Relaxed structures from a DFT study of Al(EtCp)Cl adsorbed on Al/Ni-terminated NiAl(110)

They can include metastable forms and reference structures, such as a clean host or a free molecule. Learned potentials proposed many of the starting structures, and made any amorphous part.

A slab (Al33C7ClH9Ni32), relaxed in rev-vdW-DF2 with the first 32 atoms held:
82
Lattice="9.9787 0 0 -3.3262 9.408 0 0 0 25" pbc="T T F"
Ni 0 0 6
Al 2.495 0 6
Ni 4.989 0 6
Al 7.484 0 6
Al -0.832 2.352 6
Ni 1.663 2.352 6
Al 4.158 2.352 6
Ni 6.652 2.352 6
Ni -1.663 4.704 6
Al 0.832 4.704 6
Ni 3.326 4.704 6
Al 5.821 4.704 6
Al -2.495 7.056 6
Ni 0 7.056 6
Al 2.495 7.056 6
Ni 4.989 7.056 6
Al 0.832 1.176 8.037
Ni 3.326 1.176 8.037
Al 5.821 1.176 8.037
Ni 8.316 1.176 8.037
Ni 0 3.528 8.037
Al 2.495 3.528 8.037
Ni 4.989 3.528 8.037
Al 7.484 3.528 8.037
Al -0.832 5.88 8.037
Ni 1.663 5.88 8.037
Al 4.158 5.88 8.037
Ni 6.653 5.88 8.037
Ni -1.663 8.232 8.037
Al 0.832 8.232 8.037
Ni 3.326 8.232 8.037
Al 5.821 8.232 8.037
Al 2.493 0.009 10.027
Ni 5.003 0.006 10.048
Al 7.48 0.005 10.039
Ni 6.649 2.344 10.045
Ni 1.644 2.356 10.025
Ni 3.322 4.718 10.03
Al 5.813 4.707 10.033
Ni 8.312 4.691 10.026
Ni 0.008 7.056 10.021
Al 9.138 2.345 10.082
Al 4.139 2.365 10.054
Al 0.827 4.705 10.066
Al -2.487 7.047 10.06
Al 2.497 7.061 10.075
Ni 4.984 7.083 10.076
Ni 6.632 9.399 10.069
Ni -1.609 8.262 11.943
Ni 8.245 1.119 12.036
Ni 3.286 1.17 11.959
Ni -0.005 3.538 11.997
Ni 4.98 3.567 11.964
Ni 6.64 5.828 11.954
Ni 1.65 5.881 11.996
Ni 3.352 8.299 12.037
Al 5.745 1.228 12.146
Al -0.843 5.883 12.147
Al 0.85 8.233 12.132
Al 0.806 1.195 12.152
Al 2.486 3.534 12.159
Al 7.488 3.514 12.161
Al 4.136 5.9 12.169
Al 5.913 8.175 12.221
Al 4.063 9.261 14.094
Cl 6.037 8.289 14.747
H 3.609 0.88 14.829
H 1.217 6.937 14.774
H -0.939 8.225 14.939
H 5.593 2.66 15.035
C 4.607 0.668 15.209
C 5.651 1.607 15.307
C 0.986 7.52 15.692
C 1.744 8.813 15.655
C 6.808 0.95 15.82
H -1.026 6.706 15.844
C -0.527 7.686 15.807
C 3.101 8.968 16.037
H 7.702 1.432 16.214
H 1.369 6.905 16.524
H 3.699 8.224 16.562
H -0.803 8.247 16.712

A slab (Al33C7ClH9Ni32), relaxed in rev-vdW-DF2 with the first 32 atoms held:
82
Lattice="9.9787 0 0 -3.3262 9.408 0 0 0 25" pbc="T T F"
Ni 0 0 6
Al 2.495 0 6
Ni 4.989 0 6
Al 7.484 0 6
Al -0.832 2.352 6
Ni 1.663 2.352 6
Al 4.158 2.352 6
Ni 6.652 2.352 6
Ni -1.663 4.704 6
Al 0.832 4.704 6
Ni 3.326 4.704 6
Al 5.821 4.704 6
Al -2.495 7.056 6
Ni 0 7.056 6
Al 2.495 7.056 6
Ni 4.989 7.056 6
Al 0.832 1.176 8.037
Ni 3.326 1.176 8.037
Al 5.821 1.176 8.037
Ni 8.316 1.176 8.037
Ni 0 3.528 8.037
Al 2.495 3.528 8.037
Ni 4.989 3.528 8.037
Al 7.484 3.528 8.037
Al -0.832 5.88 8.037
Ni 1.663 5.88 8.037
Al 4.158 5.88 8.037
Ni 6.653 5.88 8.037
Ni -1.663 8.232 8.037
Al 0.832 8.232 8.037
Ni 3.326 8.232 8.037
Al 5.821 8.232 8.037
Al 2.492 0.009 10.026
Ni 5.002 0.008 10.047
Al 7.479 0.005 10.04
Ni 6.649 2.344 10.047
Ni 1.644 2.356 10.025
Ni 3.321 4.72 10.029
Al 5.812 4.708 10.031
Ni 8.312 4.692 10.024
Ni 0.008 7.057 10.022
Al 9.138 2.346 10.081
Al 4.138 2.366 10.055
Al 0.827 4.706 10.065
Al -2.487 7.048 10.06
Al 2.497 7.064 10.077
Ni 4.984 7.084 10.077
Ni 6.63 9.399 10.069
Ni -1.611 8.265 11.944
Ni 8.244 1.121 12.035
Ni 3.283 1.171 11.959
Ni -0.006 3.54 11.997
Ni 4.98 3.57 11.962
Ni 6.638 5.828 11.952
Ni 1.648 5.882 11.996
Ni 3.35 8.307 12.042
Al 5.741 1.23 12.148
Al -0.844 5.885 12.148
Al 0.848 8.233 12.132
Al 0.804 1.197 12.153
Al 2.485 3.536 12.157
Al 7.489 3.517 12.156
Al 4.133 5.902 12.168
Al 5.912 8.176 12.221
Al 4.086 9.297 14.093
Cl 6.03 8.255 14.738
H 3.71 1.099 14.823
H 1.158 7.118 14.789
H 5.772 2.788 15.025
H -0.936 8.501 14.959
C 4.697 0.844 15.206
C 5.782 1.735 15.304
C 0.959 7.716 15.706
C 1.775 8.972 15.659
C 6.906 1.03 15.821
C -0.544 7.95 15.828
H -1.086 6.994 15.875
C 3.137 9.067 16.044
H 7.826 1.471 16.204
H 1.319 7.086 16.537
H 3.701 8.3 16.573
H -0.789 8.529 16.732

A slab (Al33C7ClH9Ni32), relaxed in rev-vdW-DF2 with the first 32 atoms held:
82
Lattice="9.9787 0 0 -3.3262 9.408 0 0 0 25" pbc="T T F"
Ni 0 0 6
Al 2.495 0 6
Ni 4.989 0 6
Al 7.484 0 6
Al -0.832 2.352 6
Ni 1.663 2.352 6
Al 4.158 2.352 6
Ni 6.652 2.352 6
Ni -1.663 4.704 6
Al 0.832 4.704 6
Ni 3.326 4.704 6
Al 5.821 4.704 6
Al -2.495 7.056 6
Ni 0 7.056 6
Al 2.495 7.056 6
Ni 4.989 7.056 6
Al 0.832 1.176 8.037
Ni 3.326 1.176 8.037
Al 5.821 1.176 8.037
Ni 8.316 1.176 8.037
Ni 0 3.528 8.037
Al 2.495 3.528 8.037
Ni 4.989 3.528 8.037
Al 7.484 3.528 8.037
Al -0.832 5.88 8.037
Ni 1.663 5.88 8.037
Al 4.158 5.88 8.037
Ni 6.653 5.88 8.037
Ni -1.663 8.232 8.037
Al 0.832 8.232 8.037
Ni 3.326 8.232 8.037
Al 5.821 8.232 8.037
Ni 1.672 2.333 10.027
Al -0.824 2.354 10.031
Ni 6.654 2.364 10.031
Ni 3.34 4.706 10.025
Al -2.487 7.056 10.036
Ni -0.009 7.052 10.049
Al 2.5 7.053 10.03
Ni 1.652 9.403 10.031
Al 7.472 0.008 10.058
Al 4.161 2.349 10.063
Ni -1.665 4.713 10.06
Al 0.847 4.691 10.056
Al 5.823 4.704 10.069
Ni 5.013 7.061 10.067
Al -0.834 9.398 10.081
Ni 6.654 9.388 10.063
Ni 8.321 1.236 11.948
Ni 3.335 1.178 11.995
Ni 0.002 3.487 11.963
Ni 4.994 3.52 11.991
Ni 1.71 5.892 11.957
Ni 6.697 5.923 12.012
Ni -1.697 8.148 12.046
Ni 3.28 8.21 11.955
Al 2.507 3.525 12.141
Al 0.852 1.153 12.156
Al 5.827 1.173 12.154
Al 7.473 3.555 12.194
Al -0.75 5.832 12.152
Al 4.183 5.871 12.166
Al 0.813 8.232 12.168
Al 5.731 8.302 12.201
Al 7.39 6.966 14.032
H 0.237 3.806 14.64
Cl 5.782 8.358 14.819
H 5.157 3.283 14.946
C -0.594 4.404 15.015
H 7.747 2.882 15.146
C 8.066 3.916 15.275
C -0.541 5.753 15.335
H 0.335 6.399 15.29
C 7.28 4.953 15.773
H 5.256 5.664 15.805
C -1.869 6.16 15.778
C 5.198 3.514 16.023
C 5.865 4.865 16.267
H 4.166 3.516 16.402
H 5.741 2.699 16.524
H -2.026 6.968 16.501
H 5.857 5.098 17.349

A slab (Al33C7ClH9Ni32), relaxed in rev-vdW-DF2 with the first 32 atoms held:
82
Lattice="9.9787 0 0 -3.3262 9.408 0 0 0 25" pbc="T T F"
Ni 0 0 6
Al 2.495 0 6
Ni 4.989 0 6
Al 7.484 0 6
Al -0.832 2.352 6
Ni 1.663 2.352 6
Al 4.158 2.352 6
Ni 6.652 2.352 6
Ni -1.663 4.704 6
Al 0.832 4.704 6
Ni 3.326 4.704 6
Al 5.821 4.704 6
Al -2.495 7.056 6
Ni 0 7.056 6
Al 2.495 7.056 6
Ni 4.989 7.056 6
Al 0.832 1.176 8.037
Ni 3.326 1.176 8.037
Al 5.821 1.176 8.037
Ni 8.316 1.176 8.037
Ni 0 3.528 8.037
Al 2.495 3.528 8.037
Ni 4.989 3.528 8.037
Al 7.484 3.528 8.037
Al -0.832 5.88 8.037
Ni 1.663 5.88 8.037
Al 4.158 5.88 8.037
Ni 6.653 5.88 8.037
Ni -1.663 8.232 8.037
Al 0.832 8.232 8.037
Ni 3.326 8.232 8.037
Al 5.821 8.232 8.037
Ni 0.01 0.004 10.023
Al -0.835 2.36 10.025
Ni 1.676 2.362 10.047
Al 4.151 2.354 10.043
Ni 8.297 4.706 10.026
Ni 4.988 7.045 10.021
Ni -0.006 7.077 10.027
Al 2.487 7.058 10.027
Al 2.5 0.014 10.082
Ni 4.988 0.026 10.077
Ni 6.628 2.342 10.069
Al 0.813 4.72 10.053
Ni 3.323 4.69 10.053
Al 5.812 4.697 10.08
Al 7.479 7.06 10.065
Al 4.167 9.399 10.059
Ni 8.366 1.209 11.942
Ni 3.31 8.174 11.947
Ni -0.047 3.529 11.954
Ni 4.921 3.473 12.038
Ni 1.653 5.926 11.958
Ni 6.645 5.891 11.995
Ni -1.676 8.237 11.994
Al 0.845 1.18 12.133
Ni 3.351 1.265 12.059
Al 4.163 5.87 12.148
Al 5.81 8.237 12.149
Al 5.913 1.114 12.216
Al 7.455 3.548 12.157
Al 2.408 3.586 12.161
Al -0.843 5.891 12.151
Al 0.805 8.255 12.165
Al 4.177 2.319 14.1
Cl 6.032 1.082 14.724
H 0.187 1.529 14.676
H 0.86 4.296 14.867
C 1.762 3.814 15.241
H 3.25 5.469 15.174
H -1.469 9.069 15.163
C 3.014 4.432 15.406
C 0.732 1.466 15.642
C 1.857 2.455 15.634
C 1.138 0.021 15.916
C 3.938 3.467 15.887
H -3.065 8.767 15.879
C 3.2 2.215 16.029
H 4.936 3.662 16.279
H -0.015 1.795 16.387
H 3.574 1.319 16.52
H -1.727 9.322 16.909

A slab (Al33C7ClH9Ni32), relaxed in rev-vdW-DF2 with the first 32 atoms held:
82
Lattice="9.9787 0 0 -3.3262 9.408 0 0 0 25" pbc="T T F"
Ni 0 0 6
Al 2.495 0 6
Ni 4.989 0 6
Al 7.484 0 6
Al -0.832 2.352 6
Ni 1.663 2.352 6
Al 4.158 2.352 6
Ni 6.652 2.352 6
Ni -1.663 4.704 6
Al 0.832 4.704 6
Ni 3.326 4.704 6
Al 5.821 4.704 6
Al -2.495 7.056 6
Ni 0 7.056 6
Al 2.495 7.056 6
Ni 4.989 7.056 6
Al 0.832 1.176 8.037
Ni 3.326 1.176 8.037
Al 5.821 1.176 8.037
Ni 8.316 1.176 8.037
Ni 0 3.528 8.037
Al 2.495 3.528 8.037
Ni 4.989 3.528 8.037
Al 7.484 3.528 8.037
Al -0.832 5.88 8.037
Ni 1.663 5.88 8.037
Al 4.158 5.88 8.037
Ni 6.653 5.88 8.037
Ni -1.663 8.232 8.037
Al 0.832 8.232 8.037
Ni 3.326 8.232 8.037
Al 5.821 8.232 8.037
Ni 0.01 0.004 10.023
Ni 1.676 2.363 10.047
Al 4.151 2.354 10.043
Al 9.143 2.361 10.025
Ni 8.297 4.707 10.026
Ni 4.988 7.045 10.021
Ni -0.006 7.077 10.027
Al 2.487 7.058 10.027
Al 2.5 0.014 10.083
Ni 4.988 0.027 10.077
Ni 6.628 2.343 10.069
Al 0.813 4.72 10.053
Ni 3.322 4.69 10.053
Al 5.812 4.698 10.08
Al 7.479 7.06 10.065
Al 4.167 9.4 10.059
Ni 8.366 1.209 11.942
Ni 3.31 8.174 11.947
Ni -0.047 3.529 11.954
Ni 4.921 3.474 12.039
Ni 1.652 5.927 11.958
Ni 6.645 5.891 11.995
Ni -1.677 8.237 11.994
Al 0.845 1.18 12.133
Ni 3.351 1.266 12.06
Al 4.162 5.87 12.148
Al 5.809 8.238 12.149
Al 5.913 1.115 12.216
Al 7.455 3.548 12.158
Al 2.408 3.586 12.162
Al -0.844 5.892 12.151
Al 0.804 8.255 12.165
Al 4.178 2.322 14.101
Cl 6.031 1.082 14.725
H 0.187 1.546 14.676
H 0.869 4.311 14.872
C 1.769 3.826 15.245
H 3.264 5.475 15.18
H -1.472 9.082 15.166
C 3.024 4.439 15.411
C 0.73 1.481 15.642
C 1.858 2.466 15.636
C 1.132 0.035 15.916
C 3.944 3.469 15.89
H -3.072 8.782 15.876
C 3.201 2.22 16.03
H 4.943 3.659 16.28
H -0.017 1.811 16.387
H 3.572 1.322 16.52
H -1.737 9.334 16.911
